Relaxed crystal structures

CsFeF4 (I41/a), relaxed in r2SCAN+U:
{"group": "I4_1/a", "origin": 2, "cell": {"a": 6.162, "c": 12.915}, "sites": [["Fe", "4a", 0, 0.25, 0.125], ["Cs", "4b", 0, 0.25, 0.625], ["F", "16f", 0.1404, 0.0485, 0.2042]]}

BeFeF5 (Cmc21), relaxed in r2SCAN+U:
{"group": "Cmc2_1", "cell": {"a": 6.386, "b": 11.702, "c": 5.232}, "sites": [["Fe", "4a", 0, 0.1167, 0], ["Be", "4a", 0, 0.3064, 0.514], ["F", "4a", 0, 0.0195, 0.7028], ["F", "4a", 0, 0.2129, 0.3025], ["F", "4a", 0, 0.2503, 0.7824], ["F", "8b", 0.1971, 0.3824, 0.4902]]}

LiFeF4 (Cm), relaxed in r2SCAN+U:
{"group": "Cm", "cell": {"a": 10.057, "b": 3.882, "c": 6.026, "beta": 121.19}, "sites": [["Li", "2a", 0, 0, 0], ["Fe", "2a", 0.2211, 0, 0.6914], ["F", "2a", 0.0678, 0, 0.7682], ["F", "2a", 0.1519, 0, 0.3455], ["F", "2a", 0.4299, 0, 0.9605], ["F", "2a", 0.7489, 0, 0.7232]]}

LiFeF4 (I-4), relaxed in r2SCAN+U:
{"group": "I-4", "cell": {"a": 5.87, "c": 8.42}, "sites": [["Fe", "2a", 0, 0, 0], ["Li", "2c", 0, 0.5, 0.25], ["F", "8g", 0.0536, 0.2475, 0.1243]]}

FeAlF6 (Fm-3m), relaxed in r2SCAN+U:
{"group": "Fm-3m", "cell": {"a": 7.461}, "sites": [["Fe", "4a", 0, 0, 0], ["Al", "4b", 0.5, 0.5, 0.5], ["F", "24e", 0.2586, 0, 0]]}

FeHF3(HF2) (Cc), relaxed in r2SCAN+U:
{"group": "Cc", "cell": {"a": 6.778, "b": 11.325, "c": 5.464, "beta": 105.56}, "sites": [["Fe", "4a", 0, 0.1149, 0], ["F", "4a", -0.0071, 0.024, 0.7019], ["F", "4a", 0.0228, 0.2065, 0.3132], ["F", "4a", 1.0209, 0.2629, 0.8372], ["F", "4a", 0.2066, 0.3757, 0.412], ["F", "4a", 0.8021, 0.3961, 0.5931], ["H", "4a", 0.1103, 0.2893, 0.36], ["H", "4a", 0.9044, 0.3329, 0.7081]]}
